Relaxed surfaces of MgK2F4 (I4/mmm)

Miller indices refer to the conventional cell with roughly a = 4.0 Å, c = 13.2 Å. A slab's termination, or an adsorbate's site, needn't be the most stable one. Unless it was free, the lattice is the bulk crystal's, which may come from another functional.

A (001) slab (8 F, 4 K and 2 Mg atoms), relaxed in r2SCAN:
14
Lattice="3.9596 0 0 0 3.9596 0 0 0 26.1177" pbc="T T F"
F 0 0 7.786
K 1.98 1.98 7.842
Mg 0 0 9.772
F 1.98 0 9.778
F 0 1.98 9.778
K 1.98 1.98 11.715
F 0 0 11.775
F 1.98 1.98 14.342
K 0 0 14.402
F 1.98 0 16.339
F 0 1.98 16.339
Mg 1.98 1.98 16.345
K 0 0 18.276
F 1.98 1.98 18.332
